Relaxed point defects in Ca5Zr3F22 (P21212)

Each is one defect in a periodic cell, named by the atoms that it adds and removes. Nearby atoms may have rearranged, and its site needn't be the most stable one. Unless it was free, the lattice is the bulk crystal's, which may come from another functional.

One interstitial Ag atom (AgCa20F88Zr12, charge +1), loosely relaxed in r2SCAN:
121
Lattice="-7.3871 0 -9.8927 -7.3871 0 9.8927 -7.3871 9.9925 0" pbc="T T T"
Ca -14.774 9.969 -9.638
Zr -9.178 2.928 -7.787
Zr -12.912 7.133 -7.725
F -14.348 8.538 -7.086
F -7.808 1.516 -7.002
F -10.388 1.217 -6.907
F -10.464 3.976 -6.45
F -7.95 3.871 -6.273
F -14.181 6.204 -6.225
F -11.564 6.647 -6.218
F -5.331 1.099 -5.95
F -16.791 8.837 -6.028
F -13.063 4.01 -5.343
Ca -14.752 9.97 -5.319
F -9.025 6.126 -5.243
Ag -11.184 2.562 -4.965
Zr -14.784 5.002 -4.572
Zr -7.387 4.997 -4.558
F -12.731 8.901 -4.634
F -9.446 0.886 -4.501
Ca -11.073 5.309 -4.532
F -9.071 3.865 -3.969
F -13.152 6.131 -3.901
F -4.281 1.138 -3.654
F -15.257 8.431 -3.67
F -17.892 8.589 -3.743
F -10.443 8.787 -3.689
F -6.93 1.508 -3.641
F -11.759 0.861 -3.549
F -11.535 3.45 -2.888
F -14.105 3.859 -2.894
F -6.785 3.88 -2.818
F -15.43 6.052 -2.823
F -8.086 6.079 -2.832
F -10.7 6.515 -2.746
Ca -9.251 2.078 -2.354
Ca -12.84 7.893 -2.407
Zr -5.553 2.115 -2.194
Zr -16.6 7.821 -2.194
Zr -9.201 7.895 -2.158
Zr -12.984 2.067 -2.125
F -5.779 0.089 -1.679
F -16.38 9.86 -1.7
F -8.975 9.908 -1.661
F -13.212 0.071 -1.577
F -11.2 1.547 -1.185
F -3.813 1.561 -1.185
F -14.784 1.968 -1.178
F -14.801 8.007 -1.195
F -7.413 8.006 -1.162
F -18.346 8.432 -1.222
F -10.953 8.48 -1.185
F -7.333 1.946 -1.149
F -16.706 3.847 -1.089
F -9.334 3.886 -1.068
F -12.86 6.115 -1.026
F -5.475 6.127 -1.042
F -12.871 3.517 -0.676
F -5.479 3.51 -0.647
Ca -14.796 4.992 -0.582
Ca -7.404 5.022 -0.621
F -16.66 6.486 -0.634
F -9.297 6.491 -0.629
Ca -11.09 4.999 -0.178
Ca -14.775 9.953 0.193
F -9.176 1.469 0.648
F -20.36 8.49 0.622
F -12.982 8.49 0.633
Ca -18.471 9.977 0.58
Ca -11.083 9.989 0.558
F -1.79 1.456 0.678
F -5.623 1.107 1.021
F -16.543 8.849 1.032
F -9.172 8.849 1.041
F -13.003 1.125 1.057
F -14.808 3.375 1.144
F -7.567 3.461 1.132
F -11.057 3.013 1.176
F -3.653 3.025 1.213
F -14.622 6.538 1.182
F -7.263 6.54 1.175
F -18.485 6.941 1.196
F -11.109 6.946 1.185
F -16.709 4.904 1.442
F -9.508 4.89 1.695
F -12.665 5.075 1.722
F -5.298 5.098 1.683
Zr -9.273 2.862 2.193
Zr -12.901 7.105 2.184
Ca -5.73 2.898 2.308
Ca -16.504 7.089 2.407
Ca -9.124 7.065 2.414
Ca -12.98 2.871 2.492
F -11.688 8.918 2.743
F -10.42 1.102 2.84
F -7.788 1.503 2.843
F -14.338 8.508 2.828
F -19.134 8.942 2.787
F -7.97 3.837 3.639
F -10.625 3.472 3.658
F -14.149 6.174 3.684
F -11.542 6.582 3.685
F -5.334 1.02 3.913
F -16.83 8.864 3.881
Zr -11.084 9.77 4.545
Zr -18.464 9.968 4.55
F -9.058 6.059 4.64
Ca -14.795 9.96 4.554
F -13.112 3.925 4.665
F -9.406 1.039 5.247
F -12.775 8.775 5.167
Ca -11.084 5.003 5.329
F -9.026 3.871 5.943
F -13.148 6.085 6.015
F -6.879 1.479 6.234
F -15.219 8.474 6.268
F -11.521 3.498 7.018
F -10.653 6.365 7.132
Ca -9.35 2.098 7.404
Ca -12.849 7.878 7.456
Ca -11.075 5.004 9.638

One interstitial Ag atom (AgCa20F88Zr12, charge +3), loosely relaxed in r2SCAN:
121
Lattice="-7.3871 0 -9.8927 -7.3871 0 9.8927 -7.3871 9.9925 0" pbc="T T T"
Ca -14.688 9.951 -9.62
Zr -12.883 7.049 -7.718
Zr -9.136 2.846 -7.327
F -7.839 1.256 -7.228
F -14.289 8.452 -7.044
F -11.512 6.445 -6.271
F -14.16 6.122 -6.226
F -5.385 1.006 -6.134
F -10.48 3.375 -5.922
F -7.809 3.473 -5.929
Ca -14.783 9.907 -5.411
F -8.921 6.008 -5.321
F -13.1 3.921 -5.187
F -9.42 1.055 -4.675
F -12.698 8.939 -4.681
Zr -14.758 5.02 -4.541
Ca -11.071 5.052 -4.5
Zr -7.368 5.013 -4.425
F -4.32 1.449 -3.996
F -7.111 1.648 -3.908
F -13.119 6.102 -3.905
F -9.032 3.971 -3.788
F -15.22 8.485 -3.714
F -17.85 8.77 -3.659
F -11.644 1.197 -3.621
F -10.482 9.082 -3.594
F -10.68 6.672 -2.947
F -11.531 3.552 -2.802
F -14.202 3.848 -2.795
F -15.377 6.123 -2.829
F -8.076 6.205 -2.829
Zr -5.682 2.26 -2.674
F -6.82 4.046 -2.574
Ca -9.399 2.134 -2.452
Ca -12.804 7.923 -2.524
Zr -16.521 7.907 -2.229
Zr -9.241 7.994 -2.185
Zr -12.919 2.121 -2.14
F -5.723 0.278 -2.028
F -3.658 1.462 -1.697
F -16.445 9.917 -1.679
F -13.149 0.1 -1.631
F -8.948 9.972 -1.58
F -7.307 1.979 -1.382
F -14.716 8.196 -1.261
F -11.198 1.56 -1.157
F -18.321 8.278 -1.19
F -11.018 8.537 -1.163
F -14.718 1.971 -1.088
F -5.634 6.102 -1.128
F -12.88 6.171 -1.052
F -7.463 8.048 -1.134
F -16.771 3.831 -0.999
F -9.352 3.881 -1.032
F -9.403 6.562 -0.678
F -5.334 3.256 -0.614
F -12.868 3.522 -0.615
F -16.471 6.541 -0.635
Ca -14.731 4.932 -0.503
Ca -7.556 5.109 -0.501
Ca -11.106 5.035 -0.239
Ag -3.684 2.391 -0.043
Ca -7.355 0.114 0.102
Ca -18.398 9.924 0.532
F -9.147 1.494 0.592
F -2.026 1.605 0.645
F -20.314 8.438 0.626
F -13.225 8.481 0.883
Ca -11.156 9.449 0.897
F -12.913 1.105 1.001
F -5.407 1.118 1.011
F -11.01 3.036 1.107
F -7.517 3.4 1.119
F -18.465 6.828 1.131
F -16.425 8.88 1.053
F -9.065 8.875 1.139
F -7.295 6.595 1.2
F -11.143 7.101 1.245
F -14.901 3.359 1.339
F -14.679 6.397 1.305
F -3.758 3.256 1.646
F -9.454 4.913 1.636
F -12.594 5.047 1.589
F -5.419 5.052 1.63
F -16.745 4.796 2.008
Zr -9.268 2.871 2.143
Zr -12.959 6.967 2.307
Ca -12.895 2.844 2.396
Ca -16.577 7.101 2.453
Ca -9.096 7.053 2.527
Ca -5.886 2.901 2.636
F -10.427 1.098 2.754
F -3.06 1.082 2.836
F -7.783 1.446 2.776
F -19.027 8.818 2.766
F -11.871 8.834 2.995
F -14.41 8.09 3.241
F -10.683 3.482 3.589
F -7.98 3.791 3.651
F -13.944 5.615 3.653
F -11.495 6.438 3.664
F -5.349 1.109 3.943
F -9.492 8.872 3.895
F -16.829 8.849 3.95
Zr -18.453 9.99 4.468
Ca -14.766 9.953 4.538
Zr -11.103 9.988 4.62
F -9.03 6.072 4.663
F -9.372 1.101 5.136
F -13.077 3.663 5.202
Ca -11.053 4.979 5.325
F -12.764 8.988 5.371
F -9.053 3.921 5.952
F -13.123 6.157 5.976
F -6.903 1.48 6.275
F -15.248 8.574 6.289
F -10.57 6.388 7.107
Ca -8.969 2.073 7.216
F -11.54 3.723 7.222
Ca -12.937 7.954 7.448
Ca -11.018 5.433 9.194

One interstitial Ag atom (AgCa20F88Zr12, charge -1), loosely relaxed in r2SCAN:
121
Lattice="-7.3871 0 -9.8927 -7.3871 0 9.8927 -7.3871 9.9925 0" pbc="T T T"
Ca -14.764 9.983 -9.636
Zr -9.236 2.886 -7.712
Zr -12.934 7.157 -7.682
F -14.359 8.648 -7.167
F -7.819 1.527 -6.995
F -7.925 3.897 -6.28
F -11.516 6.59 -6.258
F -10.522 3.444 -6.21
F -14.225 6.406 -6.177
F -16.799 8.854 -6.015
F -5.33 1.145 -5.928
F -12.965 4.325 -5.659
Ca -14.762 9.982 -5.353
F -9.04 6.069 -5.29
F -9.383 1.032 -4.683
F -12.781 8.917 -4.672
Ca -11.062 5.027 -4.602
Zr -7.379 5.045 -4.556
Zr -14.757 5.024 -4.534
F -9.001 3.883 -3.978
F -13.082 6.112 -3.896
F -11.622 1.076 -3.694
F -6.924 1.515 -3.663
F -17.834 8.79 -3.698
F -10.556 8.751 -3.687
F -4.29 1.149 -3.65
F -15.219 8.543 -3.634
F -11.55 3.511 -2.945
F -6.729 3.881 -2.853
F -8.063 6.005 -2.768
F -15.434 6.197 -2.838
F -10.652 6.421 -2.823
F -14.136 4.138 -2.594
Ca -9.27 2.117 -2.54
Ca -12.877 7.869 -2.457
Zr -12.945 2.073 -2.203
Zr -5.57 2.123 -2.197
Zr -9.254 7.848 -2.192
Zr -16.596 7.878 -2.202
F -5.791 0.092 -1.694
F -16.377 9.913 -1.686
F -9.082 9.872 -1.716
F -11.056 1.676 -1.266
F -14.794 1.911 -1.318
F -7.418 8.098 -1.264
F -12.903 0.169 -1.205
F -3.84 1.567 -1.175
F -7.358 1.965 -1.187
F -14.809 8.043 -1.166
F -18.331 8.439 -1.202
F -11.01 8.405 -1.203
F -9.288 3.881 -1.116
F -5.487 6.181 -1.1
F -16.739 3.861 -1.002
F -12.848 6.14 -0.997
F -5.485 3.536 -0.662
F -12.858 3.436 -0.613
Ca -14.778 4.983 -0.574
Ca -7.387 5.023 -0.592
F -16.673 6.489 -0.642
F -9.285 6.495 -0.636
Ca -11.094 4.932 -0.264
Ca -14.794 9.98 0.18
Ca -11.141 0.083 0.481
Ca -11.08 9.975 0.549
F -20.375 8.465 0.635
F -12.987 8.506 0.613
F -9.149 1.47 0.713
F -1.774 1.472 0.656
F -5.634 1.124 1.01
F -9.179 8.832 1.013
F -16.595 8.883 1.008
F -11.119 6.926 1.132
F -13.044 1.11 1.218
F -11.07 2.977 1.206
F -3.657 3.051 1.184
F -14.89 3.421 1.164
F -7.526 3.429 1.156
F -14.657 6.534 1.191
F -7.296 6.562 1.196
F -18.515 6.964 1.179
F -9.528 4.884 1.576
F -5.332 5.138 1.607
F -16.864 4.909 1.668
F -12.693 5.075 1.678
Zr -12.893 7.105 2.142
Zr -9.269 2.896 2.209
Ca -5.622 2.932 2.341
Ca -16.57 7.103 2.384
Ca -9.167 7.054 2.447
Ca -13.031 2.918 2.499
F -14.362 8.523 2.736
F -11.68 8.88 2.727
F -3.026 1.087 2.802
F -19.149 8.943 2.808
F -10.405 1.123 2.905
F -7.814 1.554 2.975
F -8.06 4.039 3.537
F -11.523 6.517 3.601
F -10.626 3.513 3.665
F -14.131 6.243 3.69
F -5.317 1.024 3.837
F -16.868 8.836 3.875
Zr -11.049 9.95 4.51
F -9.093 6.093 4.644
Ca -14.817 9.711 4.561
Zr -18.491 9.971 4.557
F -13.096 3.986 4.653
F -12.653 8.746 5.083
F -9.395 0.949 5.314
Ag -6.865 2.367 5.279
Ca -11.086 5.06 5.337
F -9.137 4.022 6.049
F -13.156 6.159 6.018
F -15.397 8.199 6.099
F -6.621 0.336 6.625
F -11.527 3.503 7.02
F -10.672 6.484 7.077
Ca -9.388 2.155 7.424
Ca -12.843 8.031 7.431
Ca -11.102 5.058 9.655

One interstitial Ag atom (AgCa20F88Zr12, atomic moments summing to 0.8 μB), loosely relaxed in r2SCAN:
121
Lattice="-7.3871 0 -9.8927 -7.3871 0 9.8927 -7.3871 9.9925 0" pbc="T T T"
Ca -14.767 9.987 -9.661
Zr -9.232 2.881 -7.712
Zr -12.921 7.162 -7.7
F -14.356 8.625 -7.147
F -7.817 1.515 -7.001
F -7.94 3.888 -6.276
F -11.539 6.569 -6.258
F -10.555 3.468 -6.24
F -14.219 6.375 -6.204
F -16.829 8.871 -6.018
F -5.324 1.139 -5.934
F -13.006 4.224 -5.531
F -9.032 6.081 -5.284
Ca -14.771 9.978 -5.344
F -9.414 1.039 -4.666
Ca -11.051 5.037 -4.598
Zr -7.379 5.031 -4.562
Zr -14.778 5.136 -4.552
F -12.76 8.937 -4.645
F -9.009 3.885 -3.975
F -13.09 6.157 -3.898
F -11.668 1.082 -3.666
F -6.93 1.514 -3.664
F -15.244 8.483 -3.665
F -17.86 8.791 -3.692
F -10.502 8.779 -3.683
F -4.263 1.163 -3.642
F -11.538 3.485 -2.961
F -6.734 3.879 -2.847
F -8.054 6.019 -2.782
F -15.433 6.137 -2.792
F -10.646 6.441 -2.824
F -14.1 4.02 -2.719
Ca -9.269 2.116 -2.527
Ca -12.843 7.887 -2.436
Zr -12.906 2.077 -2.17
Zr -5.579 2.124 -2.197
Zr -9.231 7.849 -2.186
Zr -16.596 7.871 -2.199
F -5.802 0.095 -1.703
F -16.38 9.908 -1.701
F -9.036 9.88 -1.699
F -12.957 0.125 -1.353
F -14.772 1.961 -1.292
F -3.862 1.548 -1.15
F -11.085 1.656 -1.227
F -7.364 1.965 -1.184
F -14.805 8.038 -1.185
F -7.4 8.078 -1.246
F -18.327 8.431 -1.192
F -10.978 8.424 -1.194
F -9.303 3.873 -1.105
F -5.477 6.143 -1.069
F -16.731 3.86 -1.025
F -12.844 6.122 -1.023
F -12.84 3.466 -0.637
F -5.49 3.52 -0.65
Ca -14.77 4.962 -0.617
Ca -7.393 5.001 -0.589
F -16.673 6.486 -0.639
F -9.275 6.493 -0.634
Ca -11.077 4.965 -0.242
Ca -14.786 9.966 0.169
Ca -11.122 0.05 0.507
F -20.363 8.494 0.629
F -12.979 8.488 0.603
Ca -11.085 9.968 0.584
F -9.134 1.459 0.724
F -1.772 1.47 0.651
F -5.644 1.103 1.043
F -9.167 8.843 1.022
F -16.585 8.87 0.998
F -13.03 1.127 1.14
F -11.104 6.95 1.148
F -11.058 2.984 1.19
F -3.642 3.038 1.158
F -14.886 3.424 1.161
F -7.514 3.422 1.175
F -14.639 6.492 1.171
F -7.273 6.563 1.183
F -18.51 6.968 1.173
F -9.511 4.894 1.588
F -5.314 5.128 1.643
F -16.863 4.901 1.656
F -12.661 5.068 1.677
Zr -12.895 7.091 2.14
Zr -9.27 2.9 2.195
Ca -5.582 2.928 2.325
Ca -16.547 7.087 2.367
Ca -9.149 7.077 2.437
Ca -13.027 2.906 2.486
F -14.391 8.497 2.703
F -3.053 1.095 2.811
F -19.145 8.94 2.818
F -11.747 8.899 2.774
F -10.404 1.119 2.894
F -7.822 1.565 3.02
F -8.061 4.045 3.556
F -11.531 6.522 3.613
F -10.623 3.507 3.657
F -14.13 6.234 3.688
F -5.342 1.1 3.9
F -16.867 8.829 3.873
Ca -14.825 9.678 4.515
Zr -11.072 9.959 4.528
F -13.099 3.966 4.648
Zr -18.477 9.983 4.563
F -9.108 6.138 4.666
Ag -7.012 2.431 5.179
F -12.715 8.819 5.161
F -9.359 0.986 5.3
Ca -11.084 5.032 5.334
F -9.078 3.954 6.01
F -13.139 6.129 6.011
F -15.317 8.26 6.151
F -6.792 0.687 6.512
F -11.514 3.502 7.042
F -10.671 6.476 7.071
Ca -9.435 2.115 7.482
Ca -12.81 7.928 7.453
Ca -11.088 5.034 9.672

One interstitial Ag atom (AgCa20F88Zr12, charge +2, atomic moments summing to 1 μB), loosely relaxed in r2SCAN:
121
Lattice="-7.3871 0 -9.8927 -7.3871 0 9.8927 -7.3871 9.9925 0" pbc="T T T"
Ca -7.338 0.015 -9.62
Zr -12.896 7.034 -7.744
Zr -9.153 2.864 -7.357
F -7.8 1.339 -7.078
F -14.296 8.408 -6.989
F -14.153 6.058 -6.262
F -11.532 6.378 -6.31
F -5.379 0.929 -6.17
F -7.828 3.625 -5.996
F -10.376 3.325 -5.817
Ca -14.771 9.905 -5.362
F -8.981 6.037 -5.286
F -13.086 3.905 -5.193
F -9.405 0.987 -4.585
F -12.699 8.899 -4.642
Zr -14.748 5.007 -4.54
Ca -11.043 5.041 -4.505
Zr -7.348 5.038 -4.471
F -4.405 1.403 -4.031
F -7.023 1.682 -3.893
F -13.114 6.106 -3.92
F -8.99 3.997 -3.758
F -15.241 8.461 -3.691
F -17.888 8.713 -3.66
F -11.671 1.162 -3.615
F -10.474 9.05 -3.579
F -10.668 6.643 -2.926
F -11.505 3.523 -2.828
F -14.161 3.868 -2.804
F -15.387 6.107 -2.831
F -8.027 6.221 -2.831
F -6.736 4.01 -2.709
Ca -9.386 2.144 -2.458
Zr -5.639 2.182 -2.538
Ca -12.808 7.89 -2.477
Zr -16.546 7.885 -2.203
Zr -9.221 7.968 -2.168
Zr -12.921 2.133 -2.145
F -5.785 0.197 -1.923
F -3.695 1.421 -1.767
F -16.431 9.907 -1.7
F -13.166 0.118 -1.625
F -8.956 9.96 -1.564
F -7.336 1.985 -1.344
F -11.198 1.561 -1.161
F -14.748 8.139 -1.233
F -18.339 8.32 -1.188
F -14.722 2.006 -1.108
F -5.627 6.152 -1.147
F -7.451 8.076 -1.123
F -10.989 8.491 -1.146
F -16.772 3.828 -1.037
F -9.347 3.871 -1.004
F -12.866 6.144 -1.031
F -5.387 3.39 -0.696
F -9.355 6.517 -0.68
F -12.846 3.534 -0.635
F -16.518 6.508 -0.628
Ca -14.741 4.912 -0.489
Ca -7.477 5.036 -0.527
Ca -11.089 5.026 -0.186
Ag -3.678 2.393 -0.013
Ca -7.376 0.081 0.115
F -9.169 1.481 0.605
Ca -18.442 9.95 0.553
F -20.348 8.482 0.661
F -1.904 1.583 0.755
F -13.139 8.494 0.77
Ca -11.106 9.514 0.87
F -12.948 1.143 1.022
F -5.452 1.126 0.998
F -16.48 8.868 1.026
F -7.54 3.393 1.136
F -18.484 6.851 1.107
F -11.044 3.027 1.161
F -14.67 6.466 1.236
F -7.311 6.584 1.176
F -11.121 7.106 1.224
F -9.045 8.859 1.159
F -14.871 3.384 1.341
F -5.429 5.058 1.533
F -12.627 5.072 1.631
F -9.472 4.899 1.677
F -3.773 3.204 1.822
F -16.761 4.817 1.931
Zr -9.277 2.851 2.158
Zr -12.959 7.031 2.257
Ca -16.573 7.093 2.436
Ca -12.937 2.859 2.5
Ca -9.091 7.045 2.525
Ca -5.887 2.89 2.618
F -10.421 1.062 2.767
F -7.793 1.438 2.788
F -19.022 8.769 2.795
F -3.021 1.037 2.894
F -11.837 8.851 2.947
F -14.403 8.307 3.034
F -10.632 3.444 3.63
F -14.085 5.921 3.646
F -11.513 6.459 3.636
F -7.967 3.767 3.662
F -5.341 1.103 3.945
F -9.483 8.838 3.922
F -16.821 8.83 3.965
Zr -18.466 9.962 4.486
Ca -14.776 9.966 4.541
Zr -11.086 9.977 4.623
F -9.017 6.068 4.655
F -13.041 3.868 4.851
F -9.397 1.089 5.157
Ca -11.051 5.001 5.306
F -12.777 8.967 5.325
F -9.03 3.913 5.951
F -13.098 6.184 5.966
F -6.931 1.498 6.28
F -15.236 8.591 6.299
F -11.547 3.659 7.088
Ca -9.031 2.066 7.24
F -10.591 6.358 7.151
Ca -12.945 7.975 7.432
Ca -11.063 5.367 9.224

One interstitial Zn atom (Ca20F88ZnZr12, charge +2), loosely relaxed in r2SCAN:
121
Lattice="-7.3871 0 -9.8927 -7.3871 0 9.8927 -7.3871 9.9925 0" pbc="T T T"
Ca -14.781 9.984 -9.63
Zr -9.124 2.748 -7.656
Zr -13.049 7.224 -7.666
Zn -11.109 4.965 -7.512
F -7.794 1.323 -7.089
F -14.361 8.675 -7.111
F -10.52 3.603 -6.178
F -11.628 6.365 -6.198
F -7.918 3.632 -6.15
F -14.245 6.374 -6.135
F -5.346 1.072 -5.974
F -16.817 8.898 -5.98
F -13.086 3.995 -5.338
F -9.077 5.993 -5.315
Ca -14.777 9.981 -5.255
F -9.441 1.04 -4.597
Zr -14.785 4.995 -4.567
Zr -7.381 4.983 -4.558
F -12.728 8.924 -4.606
Ca -11.079 4.991 -4.361
F -9.021 3.893 -3.88
F -13.138 6.074 -3.879
F -4.281 1.254 -3.684
F -6.909 1.539 -3.657
F -15.247 8.433 -3.653
F -17.879 8.7 -3.7
F -10.44 8.883 -3.651
F -11.731 1.061 -3.64
F -11.492 3.412 -2.87
F -14.107 3.848 -2.886
F -8.06 6.115 -2.862
F -6.722 3.916 -2.821
F -15.44 6.058 -2.827
F -10.679 6.543 -2.841
Ca -9.333 2.095 -2.446
Ca -12.845 7.879 -2.445
Zr -12.961 2.076 -2.173
Zr -5.564 2.132 -2.189
Zr -16.604 7.84 -2.192
Zr -9.213 7.895 -2.165
F -5.762 0.105 -1.686
F -16.413 9.868 -1.694
F -13.169 0.069 -1.609
F -9.003 9.907 -1.624
F -11.2 1.538 -1.192
F -3.805 1.611 -1.198
F -7.361 1.96 -1.196
F -14.813 8.017 -1.194
F -18.368 8.361 -1.213
F -10.975 8.443 -1.193
F -14.737 1.942 -1.143
F -16.615 3.822 -1.083
F -9.346 3.864 -1.062
F -12.837 6.116 -1.054
F -5.569 6.156 -1.092
F -7.439 8.04 -1.135
F -12.861 3.51 -0.682
F -9.31 6.471 -0.663
F -5.489 3.532 -0.636
Ca -14.733 4.972 -0.584
Ca -7.443 4.998 -0.59
F -16.677 6.447 -0.638
Ca -11.089 4.991 -0.185
Ca -14.787 9.98 0.14
Ca -11.078 0.013 0.515
Ca -11.105 9.961 0.522
F -9.179 1.449 0.649
F -20.31 8.473 0.643
F -1.855 1.499 0.654
F -13.005 8.521 0.653
F -5.619 1.127 0.996
F -16.571 8.838 0.994
F -12.987 1.099 1.073
F -11.059 3.001 1.148
F -7.583 3.406 1.13
F -14.606 6.558 1.14
F -11.125 6.972 1.144
F -9.193 8.876 1.067
F -14.848 3.349 1.209
F -7.332 6.635 1.21
F -3.646 3.242 1.321
F -18.564 6.68 1.278
F -9.513 4.891 1.691
F -12.669 5.079 1.686
F -16.619 4.918 1.861
F -5.597 5.045 1.879
Zr -9.291 2.854 2.171
Zr -12.892 7.114 2.172
Ca -5.875 2.731 2.47
Ca -12.94 2.867 2.484
Ca -9.245 7.105 2.475
Ca -16.325 7.229 2.468
F -10.459 1.06 2.804
F -11.714 8.909 2.805
F -3.047 1.177 2.897
F -7.83 1.472 2.862
F -14.354 8.494 2.859
F -19.107 8.781 2.886
F -10.653 3.428 3.633
F -7.973 3.847 3.617
F -14.194 6.127 3.625
F -11.521 6.538 3.628
F -5.352 1.078 3.933
F -16.813 8.894 3.93
Zr -11.079 0.018 4.575
F -13.081 3.939 4.65
F -9.087 6.032 4.64
Zr -11.088 9.949 4.574
Ca -14.779 9.977 4.589
F -9.412 1.089 5.222
F -12.758 8.876 5.217
Ca -11.083 4.986 5.257
F -9.025 3.861 5.945
F -13.142 6.116 5.95
F -6.961 1.462 6.281
F -15.207 8.496 6.283
F -11.5 3.619 7.095
F -10.661 6.345 7.093
Ca -9.258 2.056 7.404
Ca -12.926 7.926 7.404
Ca -11.087 4.999 8.974

One interstitial Zn atom (Ca20F88ZnZr12), loosely relaxed in r2SCAN:
121
Lattice="-7.3871 0 -9.8927 -7.3871 0 9.8927 -7.3871 9.9925 0" pbc="T T T"
Ca -14.768 9.954 -9.635
Zr -9.224 2.878 -7.714
Zr -12.92 7.17 -7.693
F -14.354 8.66 -7.182
F -7.826 1.502 -6.999
F -7.934 3.872 -6.269
F -11.515 6.609 -6.258
F -10.532 3.467 -6.242
F -14.209 6.436 -6.157
F -16.845 8.886 -6.01
F -5.338 1.129 -5.95
F -12.935 4.328 -5.679
F -9.018 6.077 -5.284
Ca -14.779 9.974 -5.342
F -12.762 8.916 -4.663
F -9.44 1.041 -4.644
Zr -14.755 5.018 -4.571
Ca -11.043 5.041 -4.614
Zr -7.371 5.011 -4.557
F -9.012 3.878 -3.965
F -13.089 6.058 -3.862
F -11.716 1.095 -3.654
F -4.289 1.161 -3.661
F -6.936 1.51 -3.661
F -15.245 8.473 -3.674
F -17.877 8.778 -3.699
F -10.502 8.793 -3.679
F -11.561 3.487 -2.96
F -6.736 3.878 -2.833
F -8.06 6.03 -2.797
F -15.423 6.108 -2.808
F -10.655 6.456 -2.842
F -14.144 3.953 -2.639
Ca -9.273 2.108 -2.51
Ca -12.841 7.857 -2.464
Zr -5.568 2.119 -2.198
Zr -16.59 7.85 -2.214
Zr -9.237 7.85 -2.177
Zr -12.922 2.106 -2.141
F -5.79 0.083 -1.706
F -16.372 9.895 -1.713
F -9.024 9.874 -1.678
F -13.027 0.108 -1.476
F -3.838 1.54 -1.173
F -11.122 1.627 -1.211
F -14.748 1.934 -1.195
F -7.36 1.954 -1.186
F -14.796 8.023 -1.2
F -7.411 8.045 -1.221
F -18.314 8.437 -1.194
F -10.987 8.419 -1.195
F -9.315 3.863 -1.104
F -5.484 6.128 -1.066
F -16.721 3.852 -1.019
F -12.843 6.124 -1.014
F -12.819 3.471 -0.611
F -5.484 3.506 -0.641
Ca -14.777 4.979 -0.606
Ca -7.402 5.004 -0.582
F -16.663 6.486 -0.639
F -9.291 6.482 -0.643
Ca -11.076 4.983 -0.229
Ca -14.772 9.957 0.143
Ca -11.093 0.023 0.542
F -20.351 8.483 0.605
F -12.985 8.49 0.628
Ca -11.083 9.961 0.577
F -9.111 1.448 0.747
F -1.778 1.447 0.674
F -5.643 1.1 1.048
F -9.181 8.824 1.041
F -16.553 8.862 1.008
F -13.012 1.12 1.101
F -3.623 3.046 1.14
F -11.05 2.98 1.188
F -14.877 3.421 1.168
F -7.512 3.409 1.154
F -14.633 6.493 1.182
F -7.28 6.563 1.205
F -18.501 6.979 1.176
F -11.102 6.963 1.172
F -9.518 4.899 1.543
F -5.307 5.151 1.605
F -16.852 4.901 1.656
F -12.649 5.066 1.689
Zr -9.264 2.919 2.195
Zr -12.893 7.089 2.158
Ca -5.562 2.963 2.274
Ca -16.544 7.078 2.377
Ca -13.018 2.895 2.476
Ca -9.141 7.059 2.481
F -14.399 8.477 2.741
F -3.093 1.105 2.83
F -11.78 8.911 2.816
F -19.146 8.961 2.792
F -10.402 1.124 2.89
F -7.817 1.623 3.102
F -8.081 4.158 3.462
F -10.62 3.517 3.648
F -11.525 6.531 3.634
F -14.119 6.207 3.692
F -5.396 1.139 3.937
F -16.881 8.823 3.876
Ca -14.862 9.686 4.524
Zr -11.094 9.968 4.545
Zr -18.486 9.987 4.557
F -13.093 3.947 4.655
F -9.09 6.112 4.692
Zn -6.868 2.452 5.038
F -12.758 8.87 5.208
F -9.386 0.987 5.29
Ca -11.075 5.024 5.341
F -9.099 3.943 6.009
F -13.139 6.123 6.012
F -15.299 8.307 6.19
F -6.929 0.927 6.436
F -11.516 3.5 7.045
F -10.679 6.463 7.092
Ca -9.369 2.115 7.469
Ca -12.808 7.908 7.471
Ca -11.08 5.041 9.657
